Relaxed structures from a DFT study of these cases:
- RuO4 adsorbed on a full inhibitor layer of benzotriazole (bound by benzotriazole + OH* → C6H4N3* + H2O; 2.1 per nm²) on amorphous SiO2 with 4.1 OH per nm²
- the reaction [C6H4N3]* + RuO4 → [C6H4N3]O2RuO2* at a full inhibitor layer of benzotriazole (bound by benzotriazole + OH* → C6H4N3* + H2O; 2.1 per nm²) on amorphous SiO2 with 4.1 OH per nm²
- the reaction O-H* + RuO4 → O-RuO3(OH)* at a full inhibitor layer of benzotriazole (bound by benzotriazole + OH* → C6H4N3* + H2O; 2.1 per nm²) on amorphous SiO2 with 4.1 OH per nm²
- RuO4 adsorbed on a full inhibitor layer of benzotriazole (bound by benzotriazole + OH* → C6H4N3* + H2O; 2.1 per nm²), less one molecule per cell, on amorphous SiO2 with 4.1 OH per nm²
- the reaction [C6H4N3]* + RuO4 → [C6H4N3]O2RuO2* at a full inhibitor layer of benzotriazole (bound by benzotriazole + OH* → C6H4N3* + H2O; 2.1 per nm²), less one molecule per cell, on amorphous SiO2 with 4.1 OH per nm²
- the reaction O-H* + RuO4 → O-RuO3(OH)* at a full inhibitor layer of benzotriazole (bound by benzotriazole + OH* → C6H4N3* + H2O; 2.1 per nm²), less one molecule per cell, on amorphous SiO2 with 4.1 OH per nm²

They can include metastable forms and reference structures, such as a clean host or a free molecule. Learned potentials proposed many of the starting structures, and made any amorphous part.

A slab (C18H21N9O61RuSi29), relaxed in r2SCAN+rVV10 with the first 34 atoms held:
139
Lattice="12.0481 0 0 -0.1842 12.0409 0 0 0 30" pbc="T T F"
H 6.495 8.504 6
H 1.397 2.37 6.221
H 5.891 4.253 6.189
H 11.44 11.547 6.235
O 0.269 11.591 6.618
O 0.771 2.226 6.933
O 8.161 3.645 7.092
H 10.633 4.226 7.212
Si 6.606 3.958 7.436
Si 6.571 8.685 7.449
Si 0.771 0.764 7.654
O 7.192 10.182 7.744
H 2.94 4.14 7.884
Si 9.444 3.98 8.027
O 5.941 2.668 8.148
O 7.549 7.546 8.092
O 5.076 8.57 8.086
O 2.237 0.405 8.21
O 6.488 5.182 8.481
O 9.145 0.083 8.704
O 11.695 0.874 8.784
O 9.067 5.368 8.81
O 3.884 10.753 8.875
O 9.703 2.679 8.951
Si 7.654 6.183 8.968
Si 7.948 10.878 9.001
Si 3.326 0.06 9.346
Si 10.2 1.178 9.301
Si 4.285 9.267 9.312
O 8.806 9.659 9.647
O 2.968 8.441 9.835
O 6.863 11.426 10.101
O 5.329 9.28 10.562
O 2.308 11.819 10.685
Si 3.008 4.298 9.332
O 2.999 5.894 9.479
O 4.466 1.165 9.653
Si 5.359 2.513 9.667
O 4.38 3.748 9.985
O 1.794 3.601 10.151
O 7.294 6.472 10.512
Si 2.851 7.027 10.587
O 6.511 2.595 10.815
O 10.359 1.126 10.9
Si 9.214 9.481 11.209
O 1.418 6.794 11.327
O 10.702 10.004 11.487
O 11.727 3.33 11.565
O 4.138 7.04 11.589
O 9 3.2 11.728
Si 1.301 3.323 11.674
O 9.026 7.963 11.715
Si 7.119 11.478 11.714
Si 10.429 2.421 11.883
Si 7.67 7.105 11.937
Si 4.973 8.41 11.923
Si 7.591 2.423 12.016
Si 2.013 0.294 12.139
O 7.972 0.852 12.071
O 8.188 10.347 12.085
O 1.951 1.924 12.196
O 0.343 11.791 12.391
O 6.414 7.969 12.526
O 1.763 4.571 12.646
O 5.889 11.271 12.744
Si 1.242 6.109 12.795
Si 11.402 10.605 12.814
O 3.984 9.259 12.872
O 8.015 5.954 13.007
O 2.787 11.647 13.253
O 10.647 1.887 13.372
O 0.174 9.34 13.413
O 7.092 2.751 13.517
O 11.804 6.03 13.48
O 1.968 7.219 13.751
O 10.304 11.291 13.814
Si 3.389 10.312 13.957
Si 10.274 0.745 14.42
Si 1.166 8.506 14.387
Si 6.007 11.26 14.401
Si 8.557 5.777 14.5
O 8.963 4.264 14.759
O 6.319 0.718 14.927
Si 7.392 1.923 14.916
O 9.77 6.782 14.902
O 2.278 9.554 14.88
O 4.583 10.718 14.939
O 8.845 1.14 15.029
Si 11.351 6.52 14.967
H 7.25 9.429 15.022
O 7.238 10.397 14.961
N 0.592 1.69 15.32
O 0.157 7.801 15.467
N 11.608 0.881 15.6
H 9.575 4.15 15.556
N 7.242 6.319 15.572
H 3.275 2.509 15.677
N 6.285 5.47 15.944
N 7.039 7.598 15.893
H 6.813 3.721 16.117
O 9.831 9.615 16.075
C 1.557 1.266 16.153
O 7.116 2.795 16.231
N 11.67 5.265 16.201
C 2.886 1.707 16.293
C 5.858 7.584 16.547
N 11.639 11.997 16.542
N 10.769 4.355 16.596
C 5.376 6.246 16.563
C 1.046 0.184 16.924
N 0.776 5.24 16.86
H 3.745 4.913 17.091
C 4.132 5.923 17.128
C 5.132 8.627 17.145
H 5.503 9.642 17.146
C 3.662 1.051 17.214
H 4.7 1.336 17.334
C 11.375 3.684 17.584
C 3.424 6.961 17.681
C 3.924 8.289 17.7
Ru 9.643 9.121 17.666
C 0.622 4.245 17.752
O 9.906 7.456 17.772
C 1.667 11.58 17.88
C 2.961 12.028 18.003
H 2.442 6.771 18.093
H 3.313 9.063 18.147
H 9.938 2.183 18.225
O 8.096 9.51 18.209
C 10.92 2.614 18.373
H 1.277 10.763 18.475
O 10.776 9.92 18.623
C 1.498 3.752 18.738
H 3.623 11.554 18.719
H 2.484 4.175 18.882
C 11.796 2.146 19.32
C 1.039 2.71 19.502
H 11.504 1.312 19.946
H 1.681 2.29 20.267

A slab (C18H21N9O61RuSi29), relaxed in r2SCAN+rVV10 with the first 34 atoms held:
139
Lattice="12.0481 0 0 -0.1842 12.0409 0 0 0 30" pbc="T T F"
H 6.495 8.504 6
H 1.397 2.37 6.221
H 5.891 4.253 6.189
H 11.44 11.547 6.235
O 0.269 11.591 6.618
O 0.771 2.226 6.933
O 8.161 3.645 7.092
H 10.633 4.226 7.212
Si 6.606 3.958 7.436
Si 6.571 8.685 7.449
Si 0.771 0.764 7.654
O 7.192 10.182 7.744
H 2.94 4.14 7.884
Si 9.444 3.98 8.027
O 5.941 2.668 8.148
O 7.549 7.546 8.092
O 5.076 8.57 8.086
O 2.237 0.405 8.21
O 6.488 5.182 8.481
O 9.145 0.083 8.704
O 11.695 0.874 8.784
O 9.067 5.368 8.81
O 3.884 10.753 8.875
O 9.703 2.679 8.951
Si 7.654 6.183 8.968
Si 7.948 10.878 9.001
Si 3.326 0.06 9.346
Si 10.2 1.178 9.301
Si 4.285 9.267 9.312
O 8.806 9.659 9.647
O 2.968 8.441 9.835
O 6.863 11.426 10.101
O 5.329 9.28 10.562
O 2.308 11.819 10.685
Si 3.01 4.298 9.332
O 2.996 5.893 9.483
O 4.466 1.165 9.654
Si 5.362 2.512 9.67
O 4.383 3.749 9.984
O 1.796 3.598 10.148
O 7.3 6.464 10.517
Si 2.848 7.028 10.59
O 6.509 2.596 10.825
O 10.355 1.126 10.9
Si 9.221 9.476 11.204
O 1.414 6.798 11.33
O 11.718 3.34 11.545
O 10.714 9.99 11.47
O 4.136 7.04 11.591
Si 1.292 3.325 11.666
O 9.03 7.96 11.712
Si 7.123 11.47 11.715
O 8.997 3.192 11.761
Si 10.432 2.42 11.884
Si 7.67 7.111 11.939
Si 4.97 8.411 11.921
Si 7.583 2.414 12.034
Si 2.011 0.295 12.137
O 7.969 0.846 12.071
O 8.204 10.349 12.083
O 1.934 1.924 12.194
O 0.347 11.777 12.385
O 6.414 7.977 12.516
O 1.748 4.569 12.643
Si 1.234 6.109 12.796
Si 11.412 10.585 12.8
O 5.902 11.247 12.75
O 3.975 9.261 12.864
O 8.009 5.98 13.033
O 2.787 11.655 13.253
O 10.707 1.877 13.363
O 0.182 9.32 13.398
O 7.078 2.724 13.539
O 11.795 6.036 13.485
O 1.97 7.209 13.756
O 10.312 11.268 13.798
Si 3.383 10.314 13.949
Si 10.307 0.728 14.394
Si 1.17 8.499 14.387
Si 6.018 11.217 14.407
Si 8.54 5.783 14.526
O 8.923 4.264 14.785
O 6.361 0.664 14.948
Si 7.412 1.887 14.93
O 2.276 9.556 14.875
O 4.576 10.712 14.936
O 8.874 1.125 14.977
Si 11.355 6.523 14.978
O 9.767 6.761 14.952
H 7.127 9.318 15.026
O 7.203 10.29 14.971
N 0.621 1.631 15.357
O 0.162 7.801 15.471
N 11.632 0.818 15.591
H 9.57 4.157 15.557
N 7.213 6.291 15.61
N 6.78 7.544 15.742
H 3.306 2.422 15.777
O 9.795 9.492 16.087
C 1.577 1.167 16.179
N 11.687 5.265 16.209
C 2.907 1.592 16.348
O 7.153 2.704 16.277
H 6.985 3.672 16.26
N 6.533 5.373 16.294
N 11.653 11.889 16.491
N 10.77 4.355 16.574
C 5.732 7.439 16.588
C 1.055 0.054 16.897
N 0.794 5.198 16.867
C 5.576 6.069 16.929
H 4.975 9.462 16.864
C 4.869 8.416 17.114
C 3.672 0.888 17.244
H 4.712 1.158 17.381
C 11.363 3.641 17.538
O 8.792 11.685 17.492
Ru 9.327 10.09 17.584
C 0.62 4.174 17.726
C 4.552 5.632 17.783
C 1.663 11.401 17.83
C 3.866 7.968 17.937
H 4.447 4.581 18.023
C 2.959 11.834 17.981
H 9.894 2.142 18.111
O 8.054 9.141 18.15
C 10.883 2.55 18.283
C 3.707 6.597 18.267
H 3.162 8.682 18.346
H 1.261 10.561 18.383
C 1.481 3.621 18.692
O 10.599 9.96 18.685
H 3.614 11.322 18.676
H 2.479 4.005 18.846
H 2.883 6.319 18.914
C 11.746 2.029 19.212
C 1 2.56 19.417
H 11.438 1.174 19.802
H 1.634 2.095 20.161

A slab (C18H21N9O61RuSi29), relaxed in r2SCAN+rVV10 with the first 34 atoms held:
139
Lattice="12.0481 0 0 -0.1842 12.0409 0 0 0 30" pbc="T T F"
H 6.495 8.504 6
H 1.397 2.37 6.221
H 5.891 4.253 6.189
H 11.44 11.547 6.235
O 0.269 11.591 6.618
O 0.771 2.226 6.933
O 8.161 3.645 7.092
H 10.633 4.226 7.212
Si 6.606 3.958 7.436
Si 6.571 8.685 7.449
Si 0.771 0.764 7.654
O 7.192 10.182 7.744
H 2.94 4.14 7.884
Si 9.444 3.98 8.027
O 5.941 2.668 8.148
O 7.549 7.546 8.092
O 5.076 8.57 8.086
O 2.237 0.405 8.21
O 6.488 5.182 8.481
O 9.145 0.083 8.704
O 11.695 0.874 8.784
O 9.067 5.368 8.81
O 3.884 10.753 8.875
O 9.703 2.679 8.951
Si 7.654 6.183 8.968
Si 7.948 10.878 9.001
Si 3.326 0.06 9.346
Si 10.2 1.178 9.301
Si 4.285 9.267 9.312
O 8.806 9.659 9.647
O 2.968 8.441 9.835
O 6.863 11.426 10.101
O 5.329 9.28 10.562
O 2.308 11.819 10.685
Si 3.011 4.298 9.331
O 3.001 5.894 9.478
O 4.467 1.165 9.655
Si 5.363 2.512 9.671
O 4.382 3.748 9.986
O 1.795 3.602 10.147
O 7.302 6.461 10.519
Si 2.85 7.027 10.586
O 6.51 2.597 10.828
O 10.352 1.124 10.901
Si 9.219 9.473 11.204
O 1.415 6.796 11.322
O 11.717 3.335 11.544
O 10.712 9.986 11.464
O 4.137 7.038 11.589
Si 1.291 3.326 11.665
O 9.027 7.957 11.717
Si 7.121 11.468 11.715
O 8.999 3.187 11.772
Si 10.434 2.414 11.889
Si 7.666 7.109 11.942
Si 4.967 8.411 11.92
Si 7.582 2.413 12.039
Si 2.009 0.298 12.135
O 7.965 0.844 12.073
O 8.203 10.348 12.083
O 1.937 1.926 12.191
O 0.342 11.783 12.373
O 6.411 7.981 12.514
O 1.741 4.571 12.643
Si 1.229 6.111 12.788
Si 11.415 10.585 12.79
O 5.9 11.245 12.75
O 3.968 9.262 12.859
O 7.992 5.98 13.044
O 2.782 11.655 13.253
O 10.717 1.869 13.367
O 0.197 9.325 13.379
O 7.075 2.721 13.545
O 11.783 6.052 13.462
O 1.967 7.207 13.751
O 10.318 11.26 13.796
Si 3.378 10.313 13.946
Si 10.307 0.719 14.395
Si 1.169 8.499 14.379
Si 6.015 11.21 14.407
Si 8.53 5.781 14.534
O 8.924 4.264 14.798
Si 7.409 1.879 14.933
O 9.758 6.765 14.945
O 2.275 9.552 14.876
O 4.572 10.703 14.935
O 6.358 0.656 14.952
O 8.87 1.114 14.963
Si 11.345 6.532 14.957
H 7.091 9.3 15.007
O 7.192 10.27 14.965
N 0.647 1.544 15.35
O 0.148 7.812 15.454
N 11.614 0.798 15.612
H 9.567 4.163 15.572
N 7.214 6.275 15.638
N 6.703 7.504 15.708
H 3.37 2.21 15.753
O 9.775 9.491 16.134
C 1.577 1.058 16.189
N 11.7 5.268 16.172
C 2.926 1.422 16.349
O 7.153 2.683 16.287
H 7.056 3.66 16.318
N 6.667 5.378 16.457
N 11.583 11.892 16.545
N 10.788 4.375 16.589
C 5.738 7.404 16.648
N 0.836 5.192 16.771
H 4.841 9.382 16.804
C 0.996 0 16.943
C 5.719 6.063 17.117
C 4.843 8.361 17.158
C 3.651 0.712 17.274
H 4.703 0.938 17.408
C 11.42 3.663 17.531
O 8.696 11.7 17.46
C 0.692 4.178 17.646
Ru 9.246 10.115 17.603
C 1.566 11.34 17.903
C 2.881 11.713 18.045
C 4.818 5.639 18.107
C 3.956 7.922 18.109
O 7.965 9.161 18.142
H 9.966 2.189 18.201
C 10.966 2.59 18.317
H 4.829 4.617 18.463
H 3.232 8.619 18.515
H 1.122 10.542 18.485
C 1.597 3.627 18.571
H 2.608 3.999 18.649
C 3.944 6.584 18.582
O 10.477 10.023 18.754
H 3.508 11.194 18.762
C 11.868 2.075 19.214
C 1.138 2.589 19.341
H 3.218 6.312 19.338
H 11.578 1.236 19.835
H 1.804 2.123 20.057

A slab (C18H21N9O57Si29), relaxed in r2SCAN+rVV10 with the first 34 atoms held:
134
Lattice="12.0481 0 0 -0.1842 12.0409 0 0 0 27.5" pbc="T T F"
H 6.495 8.504 6
H 1.397 2.37 6.221
H 5.891 4.253 6.189
H 11.44 11.547 6.235
O 0.269 11.591 6.618
O 0.771 2.226 6.933
O 8.161 3.645 7.092
H 10.633 4.226 7.212
Si 6.606 3.958 7.436
Si 6.571 8.685 7.449
Si 0.771 0.764 7.654
O 7.192 10.182 7.743
H 2.94 4.14 7.884
Si 9.444 3.98 8.027
O 5.941 2.668 8.148
O 7.549 7.546 8.092
O 5.076 8.57 8.086
O 2.237 0.405 8.21
O 6.488 5.182 8.481
O 9.145 0.083 8.704
O 11.695 0.874 8.784
O 9.067 5.368 8.81
O 3.884 10.753 8.875
O 9.703 2.679 8.951
Si 7.654 6.183 8.968
Si 7.948 10.878 9
Si 3.326 0.06 9.347
Si 10.2 1.178 9.301
Si 4.285 9.267 9.312
O 8.806 9.659 9.647
O 2.968 8.441 9.835
O 6.863 11.426 10.101
O 5.329 9.28 10.562
O 2.308 11.819 10.685
Si 3.005 4.298 9.336
O 2.988 5.893 9.49
O 4.471 1.165 9.658
Si 5.362 2.515 9.668
O 4.379 3.747 9.987
O 1.792 3.603 10.158
O 7.296 6.46 10.516
Si 2.844 7.03 10.596
O 6.528 2.613 10.808
O 10.348 1.107 10.902
Si 9.212 9.469 11.204
O 1.419 6.815 11.347
O 10.709 9.981 11.434
O 11.726 3.295 11.578
O 4.138 7.038 11.591
Si 1.298 3.327 11.681
O 9.021 7.954 11.718
Si 7.119 11.469 11.714
O 9.034 3.169 11.803
Si 10.455 2.366 11.926
Si 7.663 7.1 11.942
Si 4.97 8.408 11.919
Si 7.6 2.417 12.012
Si 2.005 0.308 12.131
O 7.967 0.847 12.056
O 8.196 10.345 12.086
O 1.964 1.937 12.209
O 0.32 11.822 12.304
O 6.412 7.976 12.52
O 1.709 4.583 12.654
Si 11.449 10.587 12.732
Si 1.199 6.12 12.808
O 5.897 11.284 12.76
O 3.982 9.262 12.865
O 7.974 5.957 13.035
O 2.764 11.644 13.246
O 0.304 9.35 13.253
O 10.742 1.798 13.405
O 11.726 6.128 13.42
O 7.085 2.731 13.518
O 1.95 7.186 13.794
O 10.356 11.194 13.785
Si 3.368 10.311 13.939
Si 1.169 8.521 14.342
Si 10.276 0.635 14.405
Si 5.987 11.251 14.417
Si 8.5 5.871 14.548
O 9.653 6.976 14.829
O 8.799 1.009 14.882
Si 7.399 1.846 14.87
O 9.069 4.42 14.872
Si 11.232 6.662 14.88
O 2.279 9.548 14.878
O 4.552 10.726 14.935
O 6.26 0.717 14.971
O 7.19 10.355 14.978
H 7.11 9.395 15.116
O 0.049 7.943 15.376
N 0.631 0.623 15.556
H 8.725 3.887 15.613
N 7.119 6.286 15.6
N 11.362 0.648 15.805
N 6.685 7.531 15.796
N 0.592 4.68 16.031
H 6.854 3.635 16.149
N 6.334 5.321 16.09
N 11.533 5.419 16.091
O 7.405 2.811 16.163
H 3.307 0.155 16.4
C 5.534 7.371 16.483
C 1.151 0.153 16.703
C 5.311 5.979 16.661
H 4.783 9.378 16.857
N 10.972 0.206 17.001
C 4.625 8.318 16.989
C 2.305 11.971 17.073
H 2.383 2.811 17.203
C 0.606 4.058 17.225
N 10.818 5.354 17.215
C 4.176 5.495 17.332
H 4.011 4.435 17.467
C 3.513 7.826 17.626
C -0.102 11.927 17.605
C 1.533 3.158 17.776
C 3.29 6.434 17.794
C 11.513 4.481 17.966
H 2.775 8.521 18.008
H 2.39 6.108 18.303
C 2.522 11.451 18.325
H 3.538 11.256 18.651
C 0.143 11.399 18.885
C 1.295 2.727 19.057
C 1.454 11.161 19.217
C 11.273 4.008 19.268
H 1.982 2.028 19.517
H 11.376 11.189 19.567
C 0.154 3.143 19.792
H 10.4 4.322 19.824
H 1.691 10.746 20.19
H 0.016 2.755 20.793

A slab (C18H21N9O61RuSi29), relaxed in r2SCAN+rVV10 with the first 34 atoms held:
139
Lattice="12.0481 0 0 -0.1842 12.0409 0 0 0 30" pbc="T T F"
H 6.495 8.504 6
H 1.397 2.37 6.221
H 5.891 4.253 6.189
H 11.44 11.547 6.235
O 0.269 11.591 6.618
O 0.771 2.226 6.933
O 8.161 3.645 7.092
H 10.633 4.226 7.212
Si 6.606 3.958 7.436
Si 6.571 8.685 7.449
Si 0.771 0.764 7.654
O 7.192 10.182 7.744
H 2.94 4.14 7.884
Si 9.444 3.98 8.027
O 5.941 2.668 8.148
O 7.549 7.546 8.092
O 5.076 8.57 8.086
O 2.237 0.405 8.21
O 6.488 5.182 8.481
O 9.145 0.083 8.704
O 11.695 0.874 8.784
O 9.067 5.368 8.81
O 3.884 10.753 8.875
O 9.703 2.679 8.951
Si 7.654 6.183 8.968
Si 7.948 10.878 9.001
Si 3.326 0.06 9.346
Si 10.2 1.178 9.301
Si 4.285 9.267 9.312
O 8.806 9.659 9.647
O 2.968 8.441 9.835
O 6.863 11.426 10.101
O 5.329 9.28 10.562
O 2.308 11.819 10.685
Si 3.007 4.304 9.334
O 2.989 5.898 9.486
O 4.469 1.167 9.658
Si 5.36 2.517 9.667
O 4.38 3.752 9.984
O 1.797 3.611 10.161
O 7.296 6.462 10.516
Si 2.842 7.031 10.597
O 6.523 2.619 10.809
O 10.343 1.102 10.902
Si 9.211 9.475 11.206
O 1.411 6.81 11.34
O 10.703 9.997 11.446
O 11.73 3.291 11.56
O 4.135 7.038 11.591
Si 1.3 3.329 11.68
O 9.016 7.96 11.719
Si 7.116 11.473 11.712
O 9.034 3.182 11.761
Si 10.45 2.377 11.905
Si 7.664 7.095 11.943
Si 4.969 8.407 11.921
Si 7.604 2.434 12.006
Si 2.01 0.311 12.133
O 7.946 0.857 12.071
O 8.201 10.359 12.087
O 1.975 1.942 12.207
O 0.319 11.839 12.307
O 6.411 7.972 12.524
O 1.691 4.586 12.662
Si 11.442 10.611 12.742
O 5.887 11.257 12.74
Si 1.18 6.126 12.804
O 3.973 9.255 12.867
O 7.986 5.95 13.032
O 0.293 9.374 13.266
O 2.764 11.642 13.251
O 10.707 1.834 13.396
O 11.705 6.13 13.419
O 7.135 2.783 13.518
O 1.928 7.198 13.784
O 10.362 11.23 13.806
Si 3.371 10.306 13.946
Si 1.156 8.531 14.346
Si 10.265 0.675 14.407
Si 5.983 11.265 14.396
Si 8.395 5.963 14.589
O 9.628 6.993 14.833
O 6.216 0.76 14.872
O 8.789 1.035 14.907
Si 7.381 1.867 14.862
Si 11.2 6.673 14.872
O 2.273 9.552 14.883
O 4.566 10.713 14.934
O 7.236 10.459 14.973
O 8.814 4.543 15.145
H 7.217 9.522 15.245
N 0.661 0.848 15.446
O 0.028 7.949 15.369
N 5.903 5.823 15.546
N 6.978 6.61 15.461
H 8.217 3.997 15.721
N 11.411 0.76 15.767
H 5.442 3.84 15.953
N 6.855 7.821 16.006
H 3.412 0.646 16.139
N 0.644 4.797 16.079
N 11.521 5.441 16.101
O 7.255 2.812 16.159
C 5 6.572 16.208
H 3.196 5.359 16.303
C 5.605 7.82 16.515
C 1.285 0.494 16.583
C 3.676 6.286 16.583
O 4.898 3.423 16.656
C 2.658 0.398 16.877
N 11.129 0.358 17.005
N 10.816 5.365 17.229
C 0.708 4.234 17.3
C 3.02 7.256 17.298
C 4.916 8.799 17.252
H 2.619 3.191 17.36
H 5.375 9.752 17.485
C 0.296 0.183 17.557
H 1.995 7.085 17.607
C 3.636 8.49 17.638
O 6.443 0.889 17.696
Ru 6.057 2.523 17.836
C 1.718 3.459 17.896
C 11.578 4.586 18.015
C 2.805 12.001 18.138
H 3.058 9.218 18.194
H 3.851 11.889 18.403
O 7.21 3.407 18.676
C 0.474 11.79 18.845
O 4.724 2.476 18.885
C 1.819 11.679 19.107
C 1.509 3.071 19.202
C 11.367 4.146 19.334
H 11.769 11.551 19.585
H 2.271 2.488 19.702
C 0.322 3.394 19.903
H 10.461 4.4 19.868
H 2.146 11.342 20.084
H 0.209 3.039 20.92

A slab (C18H21N9O61RuSi29), relaxed in r2SCAN+rVV10 with the first 34 atoms held:
139
Lattice="12.0481 0 0 -0.1842 12.0409 0 0 0 30" pbc="T T F"
H 6.495 8.504 6
H 1.397 2.37 6.221
H 5.891 4.253 6.189
H 11.44 11.547 6.235
O 0.269 11.591 6.618
O 0.771 2.226 6.933
O 8.161 3.645 7.092
H 10.633 4.226 7.212
Si 6.606 3.958 7.436
Si 6.571 8.685 7.449
Si 0.771 0.764 7.654
O 7.192 10.182 7.744
H 2.94 4.14 7.884
Si 9.444 3.98 8.027
O 5.941 2.668 8.148
O 7.549 7.546 8.092
O 5.076 8.57 8.086
O 2.237 0.405 8.21
O 6.488 5.182 8.481
O 9.145 0.083 8.704
O 11.695 0.874 8.784
O 9.067 5.368 8.81
O 3.884 10.753 8.875
O 9.703 2.679 8.951
Si 7.654 6.183 8.968
Si 7.948 10.878 9.001
Si 3.326 0.06 9.346
Si 10.2 1.178 9.301
Si 4.285 9.267 9.312
O 8.806 9.659 9.647
O 2.968 8.441 9.835
O 6.863 11.426 10.101
O 5.329 9.28 10.562
O 2.308 11.819 10.685
Si 3.007 4.304 9.334
O 2.989 5.899 9.485
O 4.469 1.167 9.657
Si 5.36 2.517 9.667
O 4.38 3.752 9.984
O 1.796 3.612 10.162
O 7.296 6.462 10.515
Si 2.841 7.031 10.597
O 6.522 2.617 10.811
O 10.342 1.102 10.902
Si 9.211 9.474 11.206
O 1.411 6.81 11.34
O 10.703 9.999 11.446
O 11.729 3.29 11.559
O 4.135 7.038 11.591
Si 1.3 3.33 11.681
O 9.017 7.96 11.719
Si 7.116 11.472 11.712
O 9.033 3.181 11.759
Si 10.449 2.377 11.904
Si 7.663 7.096 11.943
Si 4.969 8.407 11.921
Si 7.604 2.433 12.007
Si 2.011 0.312 12.133
O 7.946 0.856 12.073
O 8.202 10.359 12.086
O 1.976 1.943 12.206
O 0.319 11.842 12.306
O 6.411 7.973 12.524
O 1.689 4.587 12.664
Si 11.442 10.613 12.741
O 5.887 11.254 12.739
Si 1.178 6.127 12.804
O 3.971 9.255 12.865
O 7.983 5.95 13.031
O 0.295 9.377 13.263
O 2.764 11.642 13.252
O 10.704 1.837 13.396
O 11.702 6.134 13.418
O 7.138 2.781 13.52
O 1.926 7.198 13.786
O 10.362 11.232 13.807
Si 3.372 10.306 13.946
Si 1.156 8.533 14.345
Si 10.268 0.677 14.41
Si 5.986 11.258 14.394
Si 8.39 5.969 14.59
O 9.623 6.998 14.828
O 6.222 0.753 14.871
O 8.796 1.039 14.918
Si 7.384 1.864 14.864
Si 11.195 6.68 14.87
O 2.273 9.553 14.883
O 4.568 10.71 14.933
O 7.238 10.45 14.968
O 8.807 4.548 15.149
H 7.213 9.515 15.251
N 0.671 0.863 15.426
O 0.023 7.955 15.366
N 5.902 5.821 15.543
N 6.971 6.615 15.458
H 8.207 4.006 15.724
N 11.427 0.761 15.76
H 5.421 3.827 15.852
N 6.842 7.823 16.006
H 3.429 0.67 16.084
N 0.623 4.787 16.079
N 11.511 5.45 16.101
O 7.245 2.81 16.161
C 4.995 6.563 16.208
H 3.201 5.336 16.31
C 1.311 0.491 16.549
O 4.854 3.393 16.526
C 5.593 7.814 16.517
C 3.673 6.268 16.586
C 2.686 0.399 16.825
N 11.161 0.334 16.995
N 10.806 5.39 17.231
C 0.678 4.226 17.301
C 3.012 7.234 17.301
C 4.899 8.789 17.255
H 2.564 3.14 17.357
C 0.334 0.157 17.53
H 5.353 9.743 17.489
H 1.989 7.056 17.612
C 3.621 8.471 17.641
O 6.386 0.913 17.705
Ru 5.978 2.548 17.783
C 1.672 3.431 17.897
C 11.555 4.6 18.018
C 2.852 11.979 18.074
H 3.039 9.195 18.198
H 3.902 11.86 18.319
O 7.084 3.455 18.66
O 4.591 2.506 18.758
C 0.531 11.746 18.807
C 1.88 11.639 19.051
C 1.457 3.047 19.202
C 11.337 4.165 19.337
H 11.837 11.486 19.55
H 2.208 2.451 19.702
C 0.277 3.394 19.904
H 10.437 4.439 19.873
H 2.22 11.283 20.016
H 0.158 3.041 20.922
